Relaxed structures from a DFT study of an O vacancy near the interface of Al2O3 on Al0.25Ga0.75N(0001)

They can include metastable forms and reference structures, such as a clean host or a free molecule. Learned potentials proposed many of the starting structures, and made any amorphous part.

A periodic cell (Al142Ga112H8N150O157), relaxed in HSE06:
569
Lattice="11.037 11.47 0 -11.92 11.47 0 -0.3357 -0.4538 23.5157" pbc="T T T"
N 3.056 12.357 0.007
N 5.14 14.658 0.041
N 2.543 3.996 0.106
N -0.522 4.797 0.131
N -3.633 5.502 0.068
N 0.8 10.092 0.055
N -8.406 12.394 0.104
N -6.332 14.662 0.054
N 2.097 15.47 0.119
N -0.955 16.27 0.107
N -4.058 16.976 0.086
N 0.365 1.687 0.244
N 4.715 6.302 0.207
N -4.57 8.602 0.185
N 6.932 8.606 0.181
N 3.954 9.333 0.247
N -7.547 9.358 0.235
N -0.078 13.154 0.205
N -3.177 13.874 0.179
N 8.289 13.877 0.16
N 4.268 17.775 0.202
N 0.368 21.555 0.206
N 1.737 7.085 0.279
N -1.445 7.847 0.322
N -2.365 10.922 0.327
N 9.128 10.934 0.341
N -5.38 11.649 0.333
N 6.101 11.64 0.317
N 1.294 18.558 0.291
N -1.864 19.318 0.337
Ga 2.569 10.626 0.749
Al 4.735 12.934 0.722
Ga 1.749 13.65 0.721
Ga -4.547 15.201 0.703
Ga 6.911 15.196 0.689
Ga -0.996 3.005 0.763
Ga 1.233 5.257 0.803
Ga -1.908 6.005 0.813
Ga -4.942 6.77 0.776
Al 3.489 7.583 0.847
Ga 0.351 8.355 0.846
Ga -8.904 10.648 0.817
Ga -0.522 11.342 0.803
Al -6.727 12.946 0.767
Ga -9.74 13.664 0.769
Ga -1.425 14.487 0.76
Ga 3.882 15.945 0.764
Ga -7.596 15.95 0.773
Ga 0.79 16.727 0.803
Ga -2.329 17.476 0.812
Ga -5.371 18.246 0.78
Al 3.044 19.062 0.842
Ga -2.82 9.097 0.897
Ga 8.679 9.101 0.9
Al -5.824 9.848 0.854
Al 5.671 9.842 0.858
Al -3.628 12.193 0.892
Al 7.847 12.194 0.885
Ga -0.083 19.813 0.905
Ga -0.96 22.823 0.865
N -0.965 2.975 2.717
N 4.316 4.497 2.73
N -4.958 6.804 2.733
N 6.523 6.805 2.736
N 3.397 7.566 2.733
N -5.823 9.898 2.745
N 5.659 9.895 2.745
N 2.549 10.671 2.713
N -0.531 11.373 2.748
N -6.74 12.877 2.7
N 4.728 12.868 2.668
N 1.713 13.641 2.698
N -9.767 13.652 2.734
N -1.4 14.446 2.713
N -4.52 15.202 2.696
N 6.954 15.201 2.688
N 3.874 15.966 2.724
N 2.957 19.041 2.733
N 1.242 5.306 2.757
N -1.869 6.018 2.766
N 0.39 8.31 2.788
N -2.758 9.093 2.814
N 8.725 9.094 2.82
N -8.919 10.679 2.766
N 10.944 11.38 2.797
N -3.676 12.156 2.769
N 7.798 12.158 2.764
N 0.802 16.775 2.76
N -2.304 17.486 2.77
N -0.05 19.772 2.836
Ga 3.866 9.371 3.344
Al -5.414 11.656 3.348
Al 6.058 11.657 3.335
Al 3 12.402 3.331
Ga -6.277 14.676 3.334
Ga 5.195 14.668 3.316
Ga 2.109 15.447 3.342
Ga 4.309 17.759 3.349
Ga 0.362 1.708 3.378
Ga 2.551 3.988 3.36
Ga -0.53 4.753 3.381
Ga -3.651 5.507 3.356
Ga 4.753 6.292 3.352
Al 1.68 7.05 3.372
Ga -1.413 7.811 3.381
Ga -4.53 8.584 3.403
Ga 6.952 8.584 3.405
Ga -7.606 9.369 3.363
Ga 0.808 10.118 3.392
Ga -2.314 10.891 3.393
Ga 9.155 10.892 3.406
Al -8.472 12.414 3.36
Ga -0.074 13.169 3.353
Ga -3.181 13.95 3.357
Ga 8.29 13.951 3.356
Ga -0.966 16.222 3.386
Ga -4.085 16.981 3.358
Al 1.245 18.513 3.386
Ga -1.856 19.277 3.396
Ga 0.368 21.588 3.417
N -5.398 11.649 5.248
N 6.076 11.649 5.237
N 2.961 12.366 5.25
N 0.311 1.727 5.33
N -2.699 2.478 5.315
N 2.544 3.983 5.308
N -0.552 4.71 5.341
N -3.67 5.546 5.31
N -6.684 6.315 5.308
N 4.793 6.318 5.31
N 1.663 7.038 5.272
N -1.445 7.84 5.332
N -7.635 9.386 5.31
N 3.837 9.388 5.295
N 0.824 10.128 5.339
N -2.306 10.839 5.346
N -8.513 12.374 5.273
N -0.129 13.191 5.311
N -3.138 13.948 5.316
N -6.275 14.69 5.289
N 5.201 14.684 5.275
N 2.102 15.445 5.296
N -0.992 16.178 5.345
N -4.11 17.017 5.313
N 1.228 18.502 5.283
N -1.889 19.308 5.344
N -4.491 8.563 5.355
N 6.985 8.563 5.356
N -10.653 10.127 5.36
N 9.166 10.838 5.356
Al -0.979 2.962 5.949
Ga -4.067 3.735 5.915
Ga 4.32 4.512 5.897
Ga -1.877 6.029 5.919
Al -4.95 6.807 5.908
Al 6.528 6.807 5.911
Ga -8.047 7.581 5.921
Ga 3.427 7.584 5.914
Ga 0.346 8.33 5.934
Al -2.745 9.087 5.93
Al 8.729 9.084 5.935
Ga -5.844 9.87 5.919
Ga 5.629 9.869 5.91
Al -8.925 10.633 5.928
Al 2.549 10.632 5.921
Ga -3.632 12.152 5.926
Ga 7.838 12.152 5.924
Ga -6.74 12.903 5.907
Ga 4.731 12.899 5.896
Ga 1.655 13.661 5.941
Al -1.415 14.428 5.946
Ga -4.504 15.207 5.921
Ga 3.877 15.977 5.887
Ga -2.317 17.495 5.924
Ga -0.094 19.794 5.937
Ga -0.092 -0.08 5.964
Ga 2.096 2.198 5.953
Ga 1.22 5.259 5.952
Ga -0.531 11.389 5.96
Ga 0.783 16.72 5.952
N 4.268 4.498 7.835
N -4.947 6.807 7.796
N 6.528 6.805 7.799
N -2.727 9.099 7.826
N 8.746 9.093 7.828
N -8.908 10.607 7.825
N 2.564 10.606 7.822
N 4.714 12.915 7.847
N 3.827 15.965 7.828
N -0.06 -0.053 7.919
N 2.057 2.23 7.928
N -0.985 2.907 7.858
N -4.046 3.701 7.867
N 1.248 5.229 7.926
N -1.864 6.014 7.86
N -8.045 7.621 7.872
N 3.43 7.622 7.869
N 0.346 8.316 7.883
N -5.891 9.878 7.866
N 5.581 9.875 7.858
N -0.5 11.418 7.918
N -3.635 12.176 7.885
N 7.837 12.175 7.881
N -6.758 12.918 7.857
N 1.615 13.695 7.919
N -1.422 14.373 7.857
N -4.485 15.171 7.872
N 0.809 16.692 7.928
N -2.306 17.478 7.864
N -0.095 19.78 7.884
Ga -6.72 6.296 8.414
Ga 4.754 6.298 8.42
Ga -4.517 8.617 8.438
Ga 6.954 8.617 8.439
Ga -6.296 14.709 8.443
Ga 5.182 14.703 8.435
Al 0.326 1.688 8.535
Al -2.736 2.448 8.454
Al 2.569 3.973 8.478
Ga -0.576 4.72 8.501
Ga -3.64 5.523 8.465
Ga 1.676 7.055 8.506
Ga -1.423 7.794 8.504
Al -7.62 9.378 8.468
Al 3.854 9.378 8.467
Ga -10.667 10.09 8.523
Ga 0.807 10.094 8.535
Ga -2.285 10.886 8.498
Ga 9.189 10.882 8.489
Ga -5.418 11.664 8.503
Ga 6.053 11.66 8.498
Ga -8.524 12.391 8.505
Ga 2.951 12.39 8.507
Al -0.112 13.158 8.54
Al -3.173 13.921 8.458
Al 2.13 15.436 8.475
Ga -1.016 16.186 8.503
Ga -4.082 16.993 8.469
Ga 1.238 18.52 8.504
Ga -1.865 19.26 8.501
N -2.712 2.466 10.336
N -6.71 6.273 10.334
N 4.761 6.273 10.343
N -3.149 13.943 10.34
N 2.645 3.981 10.387
N -3.671 5.534 10.415
N -4.541 8.696 10.373
N 6.927 8.695 10.373
N -7.623 9.412 10.366
N 3.848 9.412 10.364
N -2.267 10.882 10.446
N 9.207 10.873 10.43
N -6.326 14.742 10.379
N 5.157 14.735 10.372
N 2.21 15.442 10.384
N -4.116 17.005 10.417
N -1.862 19.224 10.446
N 0.296 1.677 10.484
N -0.61 4.698 10.469
N 1.688 7.028 10.479
N -1.421 7.758 10.452
N -10.622 10.035 10.481
N 0.846 10.042 10.501
N -5.459 11.678 10.466
N 6.012 11.672 10.457
N -8.554 12.359 10.473
N 2.922 12.358 10.477
N -0.141 13.149 10.491
N -1.05 16.165 10.472
N 1.253 18.493 10.477
Ga -4.082 3.712 10.912
Ga 1.226 5.2 10.885
Ga -4.524 15.185 10.919
Ga 0.79 16.662 10.877
Ga 2.08 2.226 11.045
Al -1.031 2.929 11.025
Al 4.372 4.558 10.996
Ga -4.976 6.864 10.958
Ga 6.497 6.864 10.961
Ga -7.984 7.594 10.965
Ga 3.489 7.598 10.97
Ga -2.734 9.106 11
Ga 8.739 9.098 10.991
Al -5.884 9.908 10.983
Al 5.585 9.907 10.991
Ga 7.836 12.149 11.043
Ga -6.801 12.984 11.026
Ga 4.677 12.978 11.025
Al -1.467 14.399 11.039
Al 3.938 16.025 10.982
Ga 0.335 8.255 11.146
Al -8.928 10.6 11.099
Al 2.548 10.599 11.109
Ga -11.986 11.271 11.148
Ga -3.638 12.161 11.051
Ga 1.64 13.696 11.067
Ga -0.104 19.72 11.135
Ga -1.945 6.009 11.172
Ga -0.505 11.285 11.182
Ga -2.386 17.477 11.172
H -3.586 12.202 12.592
H 7.876 12.15 12.578
O 1.137 4.987 12.714
O -4.876 7.344 12.724
O 6.585 7.338 12.728
O -6.14 9.91 12.724
O 5.316 9.913 12.732
O -4.611 14.816 12.746
O 6.879 14.835 12.745
O 4.292 16.22 12.75
O 0.718 16.43 12.7
O -1.089 2.984 12.849
O -7.593 7.479 12.767
O 3.867 7.487 12.773
O -2.414 8.958 12.822
O -7.2 13.482 12.844
O 4.292 13.478 12.848
O -7.217 16.214 12.776
O -2.868 20.399 12.807
O -8.891 10.797 12.904
O 2.578 10.783 12.906
O -1.527 14.425 12.864
O -0.685 22.124 12.924
O 1.877 2.428 12.957
O -2.476 6.111 13.009
O 0.23 7.871 13.046
O -0.253 10.722 12.99
O 1.429 13.878 12.99
O -2.932 17.558 13.001
O -0.22 19.302 13.028
Al 0.509 3.535 13.629
Al -3.321 7.645 13.561
Al -6.25 14.833 13.638
Al 5.239 14.843 13.629
Al -3.771 19.092 13.56
Al -2.732 2.865 13.734
Al -6.151 8.291 13.69
Al 5.317 8.301 13.697
Al -3.184 14.292 13.735
Al 0.057 15.021 13.665
Al 3.984 6.052 13.797
Al 0.827 6.366 13.783
Al -7.312 10.729 13.822
Al 4.148 10.741 13.846
Al 3.56 17.506 13.785
Al 0.393 17.808 13.762
Al -0.912 9.19 13.95
Al -1.362 20.634 13.914
Al -8.618 13.614 13.977
Al 2.877 13.614 13.987
Al -10.375 11.127 14.136
Al 1.13 11.143 14.187
O -0.371 5.373 14.612
O 2.403 6.163 14.65
O -3.254 12.731 14.629
O 8.209 12.751 14.569
O -0.808 16.782 14.562
O 1.972 17.604 14.618
Al -2.146 5.709 14.803
O -4.519 8.56 14.754
O 6.954 8.556 14.752
O -6.424 11.879 14.826
O 5.105 11.867 14.831
Al -2.589 17.152 14.794
O 0.364 0.809 14.884
O -6.378 6.776 14.916
O 5.09 6.784 14.917
O -7.232 9.304 14.851
O 4.237 9.309 14.876
O -7.784 14.935 14.89
O 3.705 14.976 14.85
O -2.46 3.958 15.045
O -1.893 7.607 14.988
O 2.667 12.133 14.996
O -8.876 12.176 15.016
O -2.928 15.406 15.027
O -2.362 19.05 14.98
O 0.733 9.639 15.123
O -2.018 10.194 15.12
O 9.463 10.187 15.069
O -0.005 12.259 15.067
O -5.244 14.366 15.086
O 6.24 14.388 15.092
O 0.269 21.083 15.061
Al 9.679 11.914 15.182
Al -1.761 11.914 15.254
O 0.839 3.337 15.353
Al -4.91 12.547 15.439
Al 6.604 12.559 15.432
O 0.406 14.805 15.398
O -3.957 5.856 15.545
O -4.419 17.312 15.55
Al -3.491 9.55 15.843
Al 8.014 9.53 15.823
Al -4.976 7.241 16.015
Al 6.498 7.238 16.008
Al -3.975 4.138 16.186
Al -4.43 15.595 16.172
Al -0.097 4.721 16.317
Al -0.555 16.2 16.311
Al 0.574 1.848 16.433
Al 2.359 6.347 16.42
O -4.253 11.006 16.413
O 7.307 11.016 16.397
Al -7.468 12.242 16.372
Al 4.092 12.211 16.372
Al 1.933 17.785 16.387
Al -7.464 9.028 16.535
Al 4.029 9.022 16.566
Al 0.105 13.389 16.56
Al -7.599 15.294 16.626
Al 3.92 15.309 16.591
O -1.187 1.317 16.68
O -8.954 8.065 16.663
O 2.508 8.098 16.733
O -2.162 17.11 16.75
Al 0.517 20.462 16.673
O -1.727 5.701 16.824
Al 0.978 9.107 16.775
O -1.617 12.747 16.775
O 0.303 17.625 16.815
O 0.755 6.113 16.889
Al -1.846 7.481 16.903
Al -2.325 18.892 16.938
O -3.504 8.178 16.98
O -5.815 12.809 17.038
O 5.739 12.797 17.048
O -3.96 19.648 16.984
O 5.299 7.93 17.231
O -6.188 7.959 17.229
O 3.392 13.716 17.154
O -6.004 15.854 17.243
O 5.492 15.884 17.239
O -1.163 20.224 17.238
O 3.269 5.117 17.311
O -0.68 8.774 17.306
O -7.567 10.655 17.283
O 3.982 10.651 17.316
O -8.151 13.732 17.279
O 2.826 16.561 17.282
O -0.138 3.383 17.536
O -0.642 14.875 17.55
O -2.962 3.698 17.661
O -3.44 15.155 17.662
Al -1.814 2.39 17.913
Al -4.802 11.761 17.934
Al 6.778 11.762 17.928
Al -2.319 13.836 17.95
O 1.052 12.786 18.01
O -9.991 9.777 18.219
O 1.566 9.801 18.356
Al -10.409 11.553 18.407
Al -2.397 5.246 18.546
O -3.455 12.558 18.642
O 8.118 12.568 18.64
Al -2.825 16.668 18.556
Al 2.859 13.706 18.843
O -2.247 18.426 18.793
O -1.762 7.148 18.874
Al -1.486 20.853 18.877
Al -6.468 7.613 18.952
Al 5.086 7.587 18.961
Al -1.231 9.183 18.99
Al -5.979 16.032 19.049
O -5.652 10.732 19.1
O 5.975 10.687 19.083
O -11.983 11.063 19.129
Al 1.067 11.372 19.1
Al -8.426 13.767 19.062
Al 5.443 16.038 19.056
O 2.157 3.537 19.233
Al 2.928 5.238 19.234
O -2.832 10.018 19.229
O 8.81 10.041 19.245
Al -7.503 10.591 19.195
Al 4.136 10.571 19.224
O -0.65 10.898 19.194
O 1.676 15.051 19.22
Al 2.465 16.697 19.243
Al 0.295 3.417 19.33
O 4.674 5.909 19.312
O 3.757 8.734 19.272
O -7.818 8.751 19.266
O -8.746 11.996 19.281
Al -0.154 14.79 19.333
O 4.188 17.406 19.3
O 1.224 18.029 19.342
O -0.82 4.872 19.449
O 1.69 6.566 19.369
O -0.871 2.098 19.46
Al 1.952 8.376 19.524
O 2.982 11.989 19.474
O -1.379 13.508 19.47
O 4.363 14.672 19.541
O -1.268 16.255 19.528
Al 1.407 19.855 19.509
O -3.948 5.128 19.569
Al -2.094 11.841 19.56
Al 9.481 11.912 19.592
O -6.973 14.65 19.618
O -4.368 16.567 19.599
Al -0.19 6.587 19.689
Al -4.424 9.642 19.737
Al 7.211 9.588 19.697
Al -0.669 18.027 19.651
O 6.527 8.021 19.803
O -5.043 8.051 19.818
O -0.394 19.85 19.83
O 0.124 8.43 19.963
O 1.152 11.12 21.008
O -7.627 10.597 21.144
O 0.555 3.591 21.205
O 3.075 5.025 21.161
O 4.012 10.531 21.191
O 6.286 13.494 21.229
O 0.111 14.95 21.224
O 2.591 16.512 21.174
O -9.527 8.634 21.334
O 2.059 8.595 21.343
O -2.621 11.992 21.297
O 8.887 12.022 21.301
O -5.179 13.425 21.289
O -8.507 13.645 21.333
O -0.694 6.286 21.449
O -10.466 11.23 21.412
O 2.975 13.672 21.42
Al 4.792 14.339 21.425
O 5.342 16.175 21.42
O -1.099 17.755 21.439
O -2.538 3.782 21.476
Al -3.896 5.058 21.511
O -4.28 9.698 21.506
O 7.316 9.665 21.475
Al 2.754 11.842 21.533
Al -6.618 14.332 21.517
O -2.979 15.229 21.496
O -6.096 16.161 21.482
Al -4.303 16.526 21.536
O -3.495 6.861 21.602
O -6.714 7.591 21.594
O 4.845 7.562 21.588
O -1.476 9.192 21.613
Al 0.474 9.516 21.619
O -3.87 18.324 21.615
Al 2.245 3.554 21.735
Al -0.889 4.477 21.743
Al 6.655 8.003 21.749
Al -8.868 11.852 21.681
Al 1.801 15.018 21.748
Al -1.313 15.929 21.683
O -1.815 20.689 21.688
Al -4.894 8.011 21.755
Al -3.557 13.503 21.8
Al 7.901 13.522 21.783
Al 4.006 17.301 21.847
Al 0.035 21.098 21.808
Al 4.487 5.817 21.855
Al 3.684 8.922 21.895
Al -7.883 8.96 21.872
Al -1.877 7.462 22.01
Al -2.748 10.39 22.023
Al 8.802 10.41 22.034
Al -2.251 18.943 22.022
H 0.07 1.154 22.743
H -0.422 12.686 22.701
H 1.375 6.658 22.776
H -5.683 11.2 22.825
H 5.795 11.168 22.808
H 0.901 18.138 22.789
